Relaxed surfaces of MoTa35N18 (Cm)

Miller indices refer to the conventional cell with roughly a = 15.9 Å, b = 9.2 Å, c = 9.8 Å, beta = 90.0°. A slab's termination, or an adsorbate's site, needn't be the most stable one. Unless it was free, the lattice is the bulk crystal's, which may come from another functional.

A (310) slab (3 Mo, 54 N and 105 Ta atoms), relaxed in r2SCAN with the first 54 atoms held:
162
Lattice="9.8603 0 0 0.0086 15.8592 0 0 0 27.1384" pbc="T T F"
N 2.474 0.004 12.035
Ta 1.237 1.764 12.032
Ta 6.159 1.759 12.04
Ta 3.724 3.527 12.03
N 2.471 5.288 12.028
N 7.411 5.28 12.046
Ta 1.222 7.046 12.038
Ta 6.155 7.047 12.038
Ta 3.722 8.813 12.031
Ta 8.647 8.797 12.026
N 2.466 10.565 12.036
N 7.411 10.573 12.027
Ta 1.234 12.336 12.033
Ta 6.147 12.333 12.038
Ta 3.71 14.097 12.03
N 7.405 15.844 12.046
Ta 8.645 3.507 12.057
Ta 8.675 14.114 12.051
Ta 3.729 0.884 13.557
Mo 8.612 0.85 13.615
N 2.474 2.642 13.557
N 7.397 2.642 13.579
Ta 1.227 4.411 13.56
Ta 6.141 4.41 13.564
Ta 3.714 6.168 13.561
Ta 8.656 6.16 13.574
N 2.471 7.936 13.556
N 7.411 7.924 13.571
Ta 1.212 9.693 13.561
Ta 6.167 9.694 13.57
Ta 8.643 11.449 13.569
Ta 3.728 11.456 13.558
N 2.466 13.219 13.567
N 7.411 13.223 13.557
Ta 1.21 14.994 13.552
Ta 6.165 14.979 13.567
N 9.851 0.006 15.079
Ta 1.201 1.764 15.069
Ta 6.156 1.758 15.088
Ta 3.702 3.53 15.083
Ta 8.666 3.504 15.079
N 0.005 5.284 15.094
N 4.921 5.287 15.088
Ta 1.227 7.048 15.082
Ta 6.141 7.045 15.084
Ta 3.724 8.815 15.081
Ta 8.645 8.802 15.112
N 4.945 10.573 15.088
N 9.848 10.565 15.102
Ta 1.212 12.336 15.085
Ta 6.167 12.328 15.09
Ta 3.722 14.101 15.081
Ta 8.647 14.113 15.093
N 4.942 15.857 15.092
N 2.465 13.208 7.435
N 2.466 2.641 7.453
N 7.404 2.651 7.456
N 2.451 7.937 7.459
N 7.38 7.928 7.455
N 7.409 13.219 7.451
Ta 3.75 1.043 7.638
Ta 8.682 1.042 7.641
Ta 1.187 4.24 7.642
Ta 6.12 4.255 7.643
Ta 3.739 6.338 7.633
Ta 6.149 9.539 7.64
Ta 3.764 11.616 7.639
Ta 8.652 11.6 7.634
Ta 1.189 14.816 7.63
Ta 6.122 14.823 7.645
Ta 8.687 6.352 7.656
Ta 1.105 9.499 7.69
N 2.465 0.001 8.91
Ta 6.124 1.737 8.946
Ta 3.758 3.551 8.94
N 2.474 5.283 8.919
N 7.408 5.296 8.923
Ta 6.119 7.03 8.945
Ta 3.75 8.84 8.936
N 2.466 10.566 8.896
N 7.404 10.558 8.948
Ta 1.188 12.3 8.926
Ta 6.118 12.319 8.947
Ta 3.748 14.117 8.936
Ta 8.693 14.119 8.946
N 7.416 15.857 8.926
Ta 1.181 1.735 8.951
Ta 8.681 3.552 8.954
Ta 1.183 7.012 8.967
Mo 8.704 8.833 8.953
Ta 3.715 0.872 10.499
Ta 8.632 0.864 10.524
N 4.942 2.641 10.505
N 9.85 2.633 10.521
Ta 1.225 4.408 10.509
Ta 6.167 4.413 10.509
Ta 3.713 6.161 10.501
Ta 8.637 6.17 10.515
N 4.933 7.931 10.501
N 9.852 7.932 10.498
Ta 1.229 9.694 10.504
Ta 6.161 9.697 10.505
Ta 3.703 11.448 10.499
Ta 8.66 11.425 10.49
N 0.01 13.206 10.501
N 4.928 13.214 10.502
Ta 1.244 14.975 10.495
Ta 6.157 14.982 10.5
Ta 3.69 0.895 16.598
Ta 8.617 0.879 16.589
N 2.458 2.641 16.593
N 7.402 2.644 16.585
Ta 1.242 4.399 16.601
Ta 6.164 4.399 16.602
Ta 3.695 6.181 16.607
Ta 8.635 6.197 16.608
N 2.474 7.931 16.594
N 7.394 7.919 16.596
Ta 1.267 9.69 16.589
Ta 6.176 9.677 16.613
Ta 3.704 11.471 16.597
Ta 8.63 11.456 16.629
N 2.469 13.219 16.594
N 7.407 13.21 16.603
Ta 1.244 14.968 16.608
Ta 6.173 14.969 16.607
N 2.461 0.007 18.172
N 7.396 0.006 18.174
Ta 1.216 1.737 18.17
Ta 6.16 1.744 18.175
Ta 3.697 3.557 18.174
Ta 8.622 3.558 18.173
N 2.463 5.3 18.178
N 7.396 5.301 18.162
Ta 1.211 7.03 18.159
Ta 6.162 7.035 18.168
Ta 3.713 8.846 18.173
Mo 8.637 8.868 18.202
N 2.483 10.585 18.174
N 7.381 10.564 18.175
Ta 1.231 12.318 18.178
Ta 6.164 12.318 18.184
Ta 3.705 14.129 18.175
Ta 8.635 14.125 18.181
Ta 1.023 9.633 19.44
Ta 3.862 0.95 19.496
Ta 8.794 0.951 19.5
Ta 1.057 4.353 19.495
Ta 5.991 4.354 19.488
Ta 3.865 6.244 19.502
Ta 8.783 6.251 19.491
Ta 5.998 9.637 19.505
Ta 3.869 11.526 19.499
Ta 8.778 11.503 19.504
Ta 1.066 14.915 19.5
Ta 6.002 14.927 19.502
N 4.93 2.65 19.652
N 9.855 2.655 19.656
N 0.006 7.924 19.653
N 4.936 7.933 19.664
N 4.938 13.226 19.657
N 9.858 13.206 19.654

A (001) slab (2 Mo, 36 N and 70 Ta atoms), relaxed in r2SCAN with the first 57 atoms held:
108
Lattice="9.1529 0 0 4.5713 7.9296 0 0 0 34.6325" pbc="T T F"
N 4.569 2.64 12.377
N 9.144 5.283 12.399
N 13.723 7.929 12.393
Ta 1.519 0.878 13.608
Ta 4.565 0.881 13.596
Ta 7.624 0.875 13.615
Ta 3.043 3.515 13.596
Ta 6.094 3.521 13.597
Ta 9.146 3.528 13.62
Ta 4.566 6.168 13.615
Ta 7.624 6.161 13.62
Ta 10.67 6.165 13.615
N 3.052 0 14.865
N 6.103 0.01 14.854
N 1.525 2.644 14.865
N 7.612 2.631 14.862
N 3.056 5.283 14.854
N 6.081 5.28 14.862
Ta 6.106 1.739 16.124
Ta 9.148 1.742 16.099
Ta 3.052 1.764 16.111
Ta 4.556 4.421 16.124
Ta 7.622 4.404 16.095
Ta 10.686 4.416 16.1
Ta 6.078 7.056 16.099
Ta 9.163 7.052 16.1
Mo 12.242 7.073 16.07
N 4.57 2.641 17.322
N 9.153 5.289 17.302
N 13.705 7.919 17.31
Ta 1.515 0.875 18.535
Ta 4.558 0.876 18.543
Ta 7.605 0.859 18.52
Ta 3.035 3.512 18.543
Ta 6.084 3.515 18.544
Ta 9.137 3.518 18.525
Ta 4.542 6.16 18.52
Ta 7.611 6.159 18.525
Ta 10.658 6.158 18.553
N 7.618 2.633 19.778
N 10.655 2.633 19.785
N 6.085 5.285 19.778
N 12.182 5.28 19.791
N 7.603 7.916 19.785
N 10.659 7.917 19.791
Ta 3.034 1.753 21.029
Ta 6.081 1.753 21.02
Ta 9.131 1.751 21.034
Ta 4.555 4.393 21.02
Ta 7.606 4.395 21.041
Ta 10.655 4.393 21.04
Ta 6.077 7.036 21.034
Ta 9.127 7.037 21.04
Ta 12.18 7.037 21.047
N 4.56 2.635 22.238
N 9.134 5.278 22.259
N 13.713 7.923 22.253
N 13.719 7.927 7.693
Ta 1.497 0.865 8.674
Ta 7.646 0.863 8.671
Ta 4.566 6.193 8.671
Ta 4.57 0.923 8.753
Ta 3.082 3.498 8.753
Ta 6.054 3.498 8.753
Ta 9.144 3.562 8.774
Ta 7.653 6.142 8.774
Ta 10.636 6.145 8.771
N 7.622 2.645 9.943
N 10.668 2.645 9.944
N 6.098 5.283 9.943
N 12.188 5.283 9.944
N 7.619 7.921 9.944
N 10.664 7.921 9.944
Ta 9.145 1.747 11.159
Ta 3.053 1.764 11.154
Ta 6.083 1.766 11.151
Ta 4.568 4.388 11.151
Ta 7.626 4.406 11.182
Ta 10.661 4.405 11.18
Ta 6.081 7.05 11.159
Ta 9.141 7.036 11.18
Ta 12.201 7.05 11.162
Ta 1.501 0.867 23.474
Ta 4.557 0.886 23.477
Ta 7.624 0.868 23.486
Ta 3.043 3.505 23.477
Ta 6.08 3.513 23.481
Ta 9.138 3.534 23.486
Ta 4.56 6.172 23.486
Ta 7.626 6.151 23.486
Ta 10.661 6.16 23.477
N 3.038 0.001 24.691
N 6.09 0 24.695
N 1.518 2.631 24.691
N 7.605 2.632 24.7
N 3.042 5.276 24.695
N 6.078 5.274 24.7
Mo 12.306 7.11 25.804
Ta 9.143 1.69 25.862
Ta 7.652 4.421 25.919
Ta 10.649 4.422 25.894
Ta 9.15 7.018 25.894
Ta 6.03 7.077 25.862
Ta 3.066 1.772 25.979
Ta 6.062 1.751 25.98
Ta 4.545 4.377 25.98
N 4.581 2.647 26.948
N 9.174 5.301 26.901

A (201) slab (2 Mo, 36 N and 70 Ta atoms), relaxed in r2SCAN with the first 41 atoms held:
108
Lattice="9.158 0 0 4.579 12.6571 0 0 0 26.8237" pbc="T T F"
Ta 3.058 0.693 11.127
Ta 6.1 0.693 11.127
Ta 9.158 0.682 11.142
N 3.047 5.773 11.57
N 6.111 5.773 11.57
Ta 9.158 10.847 12.027
Ta 6.101 10.863 12.029
Ta 12.215 10.863 12.029
N 4.579 9.368 12.089
Ta 9.158 7.845 12.163
Ta 3.054 7.851 12.154
Ta 6.104 7.851 12.154
N 1.534 0.275 12.613
N 7.624 0.275 12.613
Ta 4.579 5.335 13.041
Ta 7.631 5.339 13.035
Ta 10.685 5.339 13.035
N 9.158 3.844 13.122
Ta 1.523 2.338 13.2
Ta 7.635 2.338 13.2
Ta 4.579 2.351 13.187
N 7.629 7.416 13.624
N 10.687 7.416 13.624
Ta 7.609 12.487 14.085
Ta 10.707 12.487 14.085
Mo 4.579 12.565 14.096
Ta 4.579 9.483 14.227
Ta 7.636 9.491 14.222
Ta 10.68 9.491 14.222
N 9.158 11.003 14.152
N 3.049 1.91 14.658
N 6.109 1.91 14.658
Ta 3.052 6.99 15.096
Ta 6.106 6.99 15.096
Ta 9.158 7.003 15.094
N 4.579 5.493 15.18
Ta 3.059 3.992 15.263
Ta 6.099 3.992 15.263
Ta 9.158 3.998 15.252
N 6.102 9.071 15.689
N 12.214 9.071 15.689
N 2.988 2.513 7.646
N 6.17 2.513 7.646
N 4.579 5.993 7.815
Mo 9.158 7.291 8.013
Ta 3.068 4.452 8.146
Ta 6.09 4.452 8.146
Ta 3.014 7.557 8.101
Ta 6.144 7.557 8.101
Ta 9.158 4.771 8.182
N 6.14 9.529 8.522
N 12.176 9.529 8.522
N 9.158 0.385 8.835
Ta 4.579 2.025 8.794
Ta 1.537 1.959 8.916
Ta 7.621 1.959 8.916
Ta 6.083 11.519 9.168
Ta 12.233 11.519 9.168
Ta 9.158 11.824 9.204
N 1.504 4.04 9.519
N 7.654 4.04 9.519
Ta 7.678 9.194 9.933
Ta 10.638 9.194 9.933
N 9.158 7.672 10.03
Ta 4.579 9.237 9.961
Ta 4.579 6.175 10.1
Ta 7.625 6.191 10.135
Ta 10.691 6.191 10.135
N 7.628 11.25 10.568
N 10.688 11.25 10.568
N 4.579 2.194 11.014
Ta 3.049 3.68 10.977
Ta 6.109 3.68 10.977
Ta 9.158 3.675 10.983
Ta 1.526 1.478 16.138
Ta 7.632 1.478 16.138
Ta 4.579 1.541 16.152
Ta 6.107 11.16 16.243
Ta 12.209 11.16 16.243
N 4.579 12.638 16.224
Ta 9.158 11.162 16.278
N 1.516 3.587 16.736
N 7.642 3.587 16.736
Ta 7.626 8.68 17.121
Ta 10.69 8.68 17.121
N 9.158 7.213 17.2
Ta 4.579 8.692 17.17
Ta 4.579 5.617 17.319
Ta 7.679 5.654 17.335
Ta 10.637 5.654 17.335
N 7.64 10.792 17.749
N 10.676 10.792 17.749
Ta 9.158 2.919 18.104
Ta 3.089 3.31 18.114
Ta 6.069 3.31 18.114
Ta 3.054 0.209 18.254
Ta 6.104 0.209 18.254
Ta 9.158 0.075 18.363
N 4.579 1.782 18.443
N 3.005 5.313 18.746
N 6.153 5.313 18.746
Ta 6.062 10.348 19.069
Ta 9.158 10.312 19.137
Ta 12.254 10.348 19.069
Ta 3.018 7.291 19.177
Ta 6.14 7.291 19.177
Ta 9.158 7.621 19.262
N 4.579 8.83 19.456

A (112) slab (3 Mo, 54 N and 105 Ta atoms), relaxed in r2SCAN with the first 58 atoms held:
162
Lattice="9.1529 0 0 0.0011 18.6791 0 0 0 27.4672" pbc="T T F"
N 1.541 5.42 11.645
N 3.051 14.778 11.636
N 6.107 14.78 11.641
N 7.642 5.434 11.65
Ta 0.03 6.831 12.236
Mo 3.109 6.797 12.221
Ta 6.097 6.828 12.237
Ta 1.526 16.184 12.232
Ta 4.575 16.187 12.237
Ta 7.628 16.19 12.244
N 0.02 8.964 12.326
N 4.583 18.324 12.344
Ta 1.532 1.774 12.432
Ta 7.634 1.779 12.428
Ta 0.003 11.114 12.43
Ta 3.055 11.128 12.442
Ta 6.103 11.126 12.445
Ta 4.584 1.78 12.455
N 3.05 3.198 13.037
N 6.115 3.189 13.045
N 1.522 12.53 13.033
N 7.638 12.526 13.026
Ta 1.544 4.622 13.637
Ta 4.586 4.607 13.618
Ta 7.643 4.594 13.639
Ta 3.054 13.934 13.625
Ta 6.1 13.929 13.617
Ta 9.151 13.938 13.628
N 4.572 6.735 13.721
N 0.009 16.074 13.736
Ta 1.525 8.886 13.848
Ta 4.562 8.867 13.82
Ta 7.63 8.87 13.824
Ta 0.005 18.215 13.844
Ta 3.063 18.223 13.845
Ta 6.109 18.217 13.843
N 1.519 0.948 14.435
N 7.647 0.942 14.429
N 3.049 10.285 14.435
N 6.105 10.274 14.427
Ta 3.06 2.343 15.02
Ta 6.124 2.335 15.03
Ta 1.521 11.697 15.028
Ta 4.575 11.687 15.01
Ta 7.625 11.697 15.029
Ta 9.146 2.344 15.053
N 0.008 4.489 15.131
N 4.58 13.823 15.117
Ta 3.043 6.635 15.208
Ta 6.106 6.628 15.229
Ta 9.149 6.632 15.236
Ta 1.529 15.97 15.232
Ta 4.575 15.961 15.224
Ta 7.635 15.975 15.236
N 1.525 8.045 15.827
N 7.622 8.043 15.822
N 3.062 17.378 15.836
N 6.113 17.364 15.831
N 7.656 3.184 7.612
N 3.04 12.494 7.628
Ta 0.056 4.332 8.133
Ta 4.574 13.688 8.132
Ta 6.126 4.228 8.196
N 9.148 6.4 8.239
Ta 1.519 13.558 8.194
N 4.565 15.753 8.211
Ta 2.984 4.198 8.272
Ta 0.015 8.423 8.436
Ta 6.104 8.489 8.436
Ta 3.101 8.574 8.437
Ta 4.551 17.776 8.429
Ta 1.482 17.903 8.444
Ta 7.626 17.861 8.425
Mo 7.36 13.485 8.457
N 3.056 0.605 8.728
N 6.089 0.57 8.723
N 1.505 9.924 8.744
N 7.629 9.914 8.734
Ta 7.684 1.98 9.29
Ta 3.063 11.342 9.326
Ta 1.614 2.011 9.446
Ta 4.612 1.952 9.399
Ta 0.012 11.28 9.414
Ta 6.138 11.293 9.424
N 4.578 4.144 9.614
Ta 1.598 6.242 9.617
Ta 7.6 6.229 9.632
N 9.126 13.489 9.578
Ta 2.996 15.57 9.62
Ta 6.138 15.608 9.623
Ta 4.57 6.283 9.698
Ta 9.131 15.618 9.694
N 3.082 7.682 10.312
N 6.087 7.684 10.323
N 1.514 17.023 10.305
N 7.635 17.041 10.318
Ta 1.543 9.049 10.836
Ta 7.652 9.047 10.844
Ta 3.072 18.394 10.841
Ta 6.101 18.438 10.837
Ta 0.004 18.48 10.834
N 0.002 1.907 10.914
Ta 4.568 9.134 10.86
N 4.571 11.249 10.928
Ta 9.151 4.017 11.02
Ta 1.528 13.354 11.044
Ta 4.588 13.37 11.007
Ta 3.081 4.029 11.084
Ta 6.108 4.012 11.05
Ta 7.652 13.38 11.069
Ta 1.497 0.094 16.389
Mo 7.664 0.08 16.411
Ta 6.085 9.448 16.381
Ta 3.057 9.464 16.424
Ta 9.149 9.451 16.448
Ta 4.605 0.097 16.45
N 4.597 2.209 16.531
N 0.003 11.563 16.547
Ta 4.575 4.326 16.612
Ta 1.505 4.431 16.631
Ta 7.63 4.394 16.637
Ta 3.06 13.731 16.632
Ta 9.151 13.668 16.635
Ta 6.084 13.756 16.621
N 3.067 5.791 17.146
N 6.085 5.781 17.15
N 1.516 15.123 17.16
N 7.638 15.13 17.152
Ta 1.568 7.242 17.827
Ta 4.587 7.19 17.762
Ta 0.014 16.542 17.764
Ta 6.147 16.585 17.833
N 0.002 18.672 17.845
Ta 7.58 7.22 17.851
N 4.596 9.326 17.857
Ta 3.001 16.568 17.861
Ta 2.965 2.116 17.999
Ta 9.093 2.179 18.042
Ta 7.552 11.481 18.027
Ta 4.552 11.527 18.067
Ta 6.032 2.176 18.187
Ta 1.494 11.482 18.161
N 1.523 3.518 18.723
N 7.641 3.576 18.744
N 3.072 12.899 18.74
N 6.1 12.883 18.74
Ta 3.103 4.908 19.012
Ta 6.093 4.947 19.038
Ta 0.035 5.035 19.035
Ta 1.518 14.266 19.035
Ta 7.654 14.282 19.022
Ta 4.595 14.385 19.042
N 0.023 7.059 19.237
Ta 6.202 9.284 19.181
N 4.611 16.41 19.237
Ta 1.613 18.613 19.193
Ta 7.606 18.601 19.239
Ta 9.126 9.129 19.329
Ta 3.047 9.246 19.275
Ta 4.528 18.482 19.334
N 6.078 0.964 19.847
N 1.517 10.293 19.849

A (10-1) slab (3 Mo, 54 N and 105 Ta atoms), relaxed in r2SCAN with the first 58 atoms held:
162
Lattice="9.158 0 0 0 18.6579 0 0 0 27.4669" pbc="T T F"
N 3.05 8.395 11.638
N 6.108 8.395 11.638
N 1.526 17.703 11.64
N 7.632 17.703 11.64
Ta 0 0.463 12.237
Ta 3.059 0.453 12.23
Ta 6.099 0.453 12.23
Ta 1.525 9.802 12.247
Ta 4.579 9.794 12.241
Ta 7.633 9.802 12.247
N 0 2.596 12.341
N 4.579 11.945 12.344
Ta 0 4.737 12.429
Ta 1.549 14.055 12.428
Ta 7.609 14.055 12.428
Ta 3.055 4.752 12.453
Ta 6.103 4.752 12.453
Mo 4.579 14.034 12.505
N 1.523 6.146 13.032
N 7.635 6.146 13.032
N 3.045 15.462 13.048
N 6.113 15.462 13.048
Ta 0 7.547 13.617
Ta 3.057 7.552 13.626
Ta 6.101 7.552 13.626
Ta 1.521 16.887 13.642
Ta 4.579 16.873 13.629
Ta 7.637 16.887 13.642
N 4.579 0.355 13.73
Ta 1.527 2.502 13.836
Ta 4.579 2.497 13.831
Ta 7.631 2.502 13.836
N 0 9.684 13.762
Ta 3.069 11.83 13.842
Ta 6.089 11.83 13.842
Ta 0 11.823 13.851
N 3.047 3.904 14.443
N 6.111 3.904 14.443
N 1.53 13.235 14.424
N 7.628 13.235 14.424
Ta 1.518 5.332 15.036
Ta 4.579 5.309 15.021
Ta 7.64 5.332 15.036
Ta 0 14.641 15.04
Ta 3.056 14.631 15.025
Ta 6.102 14.631 15.025
N 4.579 7.439 15.135
N 0 16.781 15.144
Ta 0 0.258 15.239
Ta 3.052 0.257 15.227
Ta 6.106 0.257 15.227
Ta 4.579 9.567 15.237
Ta 1.522 9.563 15.253
Ta 7.636 9.563 15.253
N 1.529 1.667 15.827
N 7.629 1.667 15.827
N 3.053 10.975 15.829
N 6.105 10.975 15.829
N 3.086 6.14 7.618
N 1.51 15.473 7.61
Ta 4.635 7.294 8.14
Ta 9.116 16.633 8.122
N 0.009 0.018 8.218
Ta 1.555 7.185 8.195
N 4.569 9.363 8.229
Ta 3.041 16.509 8.197
Ta 7.562 7.159 8.262
Ta 6.164 16.468 8.275
Ta 3.032 2.099 8.434
Ta 1.529 11.437 8.434
Ta 4.593 11.386 8.418
Ta 6.068 2.226 8.466
Ta 7.659 11.547 8.457
Mo 9.135 2.034 8.574
N 3.048 12.846 8.713
N 6.077 12.911 8.718
N 1.56 3.499 8.769
N 7.647 3.558 8.771
Ta 3.122 4.939 9.301
Ta 1.463 14.266 9.286
Ta 0.049 4.898 9.394
Ta 4.531 14.221 9.401
Ta 7.55 14.302 9.438
Ta 6.201 4.974 9.462
N 9.154 7.099 9.604
Ta 3.023 9.201 9.629
Ta 6.171 9.206 9.612
N 4.582 16.409 9.637
Ta 1.545 18.514 9.629
Ta 7.578 18.518 9.614
Ta 9.149 9.237 9.702
Ta 4.588 18.544 9.703
N 3.066 1.309 10.314
N 6.095 1.312 10.304
N 1.516 10.643 10.329
N 7.639 10.649 10.319
Ta 1.529 2.694 10.844
Ta 7.653 2.669 10.844
Ta 3.057 12.045 10.84
Ta 6.082 12.034 10.844
Ta 9.154 12.096 10.838
Ta 4.584 2.765 10.853
N 4.582 4.874 10.937
N 9.157 14.194 10.926
Ta 1.529 6.975 11.041
Ta 4.579 6.987 11.021
Ta 0.002 16.294 11.025
Ta 7.65 6.982 11.071
Ta 3.058 16.281 11.07
Ta 6.086 16.281 11.099
Ta 0.006 3.065 16.445
Ta 3.049 3.083 16.425
Ta 6.083 3.077 16.398
Ta 1.528 12.397 16.421
Ta 4.579 12.39 16.446
Ta 7.659 12.391 16.391
N 9.152 5.187 16.54
N 4.581 14.499 16.55
Ta 3.035 7.338 16.63
Ta 6.094 7.37 16.633
Ta 4.583 16.611 16.624
Ta 1.526 16.683 16.643
Ta 7.654 16.71 16.644
Mo 9.151 7.259 16.664
N 3.068 18.068 17.149
N 1.513 8.718 17.165
N 7.645 8.718 17.178
N 6.089 18.067 17.161
Ta 4.584 0.811 17.78
Ta 1.55 0.854 17.842
Ta 9.151 10.142 17.773
Ta 3.038 10.188 17.846
Ta 7.56 0.856 17.857
N 4.575 2.953 17.865
Ta 6.179 10.184 17.86
N 0.001 12.274 17.862
Ta 7.522 5.049 18.002
Ta 6.211 14.393 18.005
Ta 4.51 5.148 18.072
Ta 0.057 14.469 18.067
Ta 1.426 5.132 18.186
Ta 3.118 14.439 18.176
N 6.086 6.453 18.735
N 3.014 6.556 18.742
N 7.658 15.793 18.742
N 1.539 15.865 18.75
Ta 7.757 7.775 18.998
Ta 4.622 7.99 19.024
Ta 6.052 17.143 19.016
Ta 3.052 17.274 19.046
Ta 9.135 17.324 19.043
Ta 1.523 7.986 19.058
N 0.003 0.689 19.235
Ta 6.143 2.889 19.218
N 4.585 10.008 19.242
Ta 7.579 12.221 19.213
Ta 9.091 2.767 19.321
Ta 3.009 2.877 19.273
Ta 4.638 12.084 19.332
Ta 1.563 12.182 19.277
N 1.475 3.915 19.856
N 3.088 13.236 19.855

A (11-2) slab (3 Mo, 54 N and 105 Ta atoms), relaxed in r2SCAN with the first 54 atoms held:
162
Lattice="9.1529 0 0 -0.0195 18.67 0 0 0 26.9053" pbc="T T F"
N -0.002 8.982 11.638
N 4.559 18.306 11.649
Ta 1.533 7.583 12.179
Ta 4.576 7.572 12.201
Ta 7.633 7.597 12.204
Ta 3.033 16.919 12.21
Ta 6.079 16.914 12.217
Ta 9.13 16.92 12.204
N 1.531 5.443 12.345
N 7.632 5.442 12.33
N 3.031 14.762 12.332
N 6.086 14.765 12.328
Ta 1.527 3.283 12.46
Ta 4.575 3.285 12.461
Ta 7.634 3.282 12.453
Ta 3.038 12.604 12.474
Ta 6.086 12.619 12.45
Ta 9.123 12.602 12.479
N 0 1.892 13.026
N 4.581 11.219 13.054
Ta 1.52 0.496 13.595
Ta 4.574 0.485 13.611
Ta 7.624 0.498 13.595
Ta 3.05 9.831 13.611
Ta 6.114 9.844 13.614
Ta 9.136 9.861 13.596
N 3.039 7.674 13.722
N 6.105 7.686 13.726
N 1.501 17.01 13.73
N 7.617 17.005 13.736
Ta 3.052 5.525 13.854
Ta 6.1 5.523 13.861
Ta 9.146 5.52 13.872
Ta 7.604 14.835 13.867
Ta 1.514 14.856 13.864
Ta 4.557 14.861 13.857
N 4.579 4.135 14.429
N 9.133 13.457 14.435
Ta 3.045 2.746 14.985
Ta 6.096 2.738 14.996
Ta 9.146 2.741 14.991
Ta 1.505 12.085 15.008
Ta 4.591 12.082 15.006
Mo 7.67 12.084 15.043
N 3.048 0.59 15.124
N 6.104 0.587 15.137
N 1.509 9.924 15.121
N 7.637 9.921 15.13
Ta 3.034 17.099 15.249
Ta 6.083 17.103 15.25
Ta 1.522 7.762 15.266
Ta 4.573 7.78 15.251
Ta 7.624 7.756 15.263
Ta -0.017 17.095 15.267
N 4.584 1.837 7.612
N 9.138 11.178 7.604
Ta 2.998 0.735 8.115
Ta 6.17 0.733 8.112
Ta 1.567 10.075 8.107
Ta 7.553 10.068 8.107
Ta 0.011 0.967 8.17
N 1.534 8.036 8.192
N 7.58 8.021 8.206
Ta 4.559 10.302 8.168
N 3.019 17.357 8.212
N 6.108 17.357 8.21
Ta 1.505 6.041 8.417
Ta 3.017 15.346 8.435
Ta 6.107 15.345 8.438
Ta 4.375 5.653 8.497
Ta 7.61 6.008 8.471
Ta -0.004 15.011 8.454
N 0.012 4.519 8.717
N 4.56 13.849 8.689
Ta 4.578 2.994 9.312
Ta 9.134 12.339 9.304
Ta 1.507 3.132 9.429
Ta 7.693 3.119 9.445
Ta 3.087 12.452 9.429
Ta 6.03 12.451 9.427
N 1.512 0.945 9.611
N 7.653 0.938 9.61
Ta 6.026 8.117 9.634
N 3.063 10.271 9.609
N 6.065 10.27 9.607
Ta 1.45 17.448 9.636
Ta 7.673 17.454 9.638
Ta 3.083 8.116 9.663
Ta 9.132 8.203 9.671
Ta 4.565 17.526 9.683
N 4.562 6.688 10.302
N -0.016 16.026 10.298
Mo 3.086 5.308 10.833
Ta 6.106 5.33 10.795
Ta 0.036 5.359 10.824
Ta 1.509 14.649 10.813
Ta 4.555 14.696 10.811
Ta 7.608 14.655 10.803
N 3.064 3.179 10.928
N 6.095 3.186 10.92
N 1.505 12.517 10.928
N 7.62 12.518 10.913
Ta 0.006 1.027 11.09
Ta 3.044 1.025 11.075
Ta 6.116 1.031 11.078
Ta 1.525 10.375 11.068
Ta 4.566 10.362 11.101
Ta 7.606 10.369 11.063
N -0.003 6.361 15.82
N 4.563 15.702 15.81
Ta 1.536 4.976 16.386
Ta 4.57 4.968 16.383
Ta 7.609 4.982 16.381
Ta -0.012 14.291 16.383
Ta 3.026 14.32 16.373
Ta 6.107 14.314 16.361
N 1.532 2.835 16.533
N 7.616 2.836 16.531
N 3.044 12.174 16.529
N 6.111 12.176 16.546
Ta 7.624 0.69 16.64
Ta -0.007 9.998 16.649
Ta 3.042 10.029 16.644
Ta 6.108 10.035 16.646
Ta 1.536 0.697 16.66
Ta 4.579 0.671 16.652
N 4.573 8.667 17.176
N 0.001 18 17.197
Ta -0.004 7.125 17.79
Ta 3.107 7.227 17.811
Ta 6.034 7.228 17.809
Ta 4.551 16.463 17.791
Ta 1.468 16.561 17.817
Ta 7.684 16.561 17.822
N 3.046 5.072 17.886
N 6.096 5.076 17.88
N 1.514 14.412 17.88
N 7.615 14.405 17.869
Ta 3.085 2.888 18.084
Ta 6.048 2.891 18.055
Ta 9.144 2.989 18.068
Ta 1.467 12.233 18.058
Ta 7.673 12.228 18.051
Ta 4.563 12.326 18.078
N 4.588 1.474 18.728
N -0.006 10.824 18.773
Mo 3.09 18.595 18.826
Ta 9.057 0.383 19.017
Ta 1.537 9.322 19.013
Ta 7.604 9.323 19.015
Ta 4.573 9.719 19.005
Ta 6.126 18.66 19.039
N 7.605 7.312 19.245
N 6.103 16.639 19.242
Ta 4.569 5.052 19.301
Ta 1.546 5.282 19.329
Ta 7.585 5.281 19.329
N 1.543 7.314 19.25
Ta -0.014 14.394 19.309
Ta 2.999 14.621 19.341
Ta 6.139 14.611 19.328
N 3.001 16.604 19.295
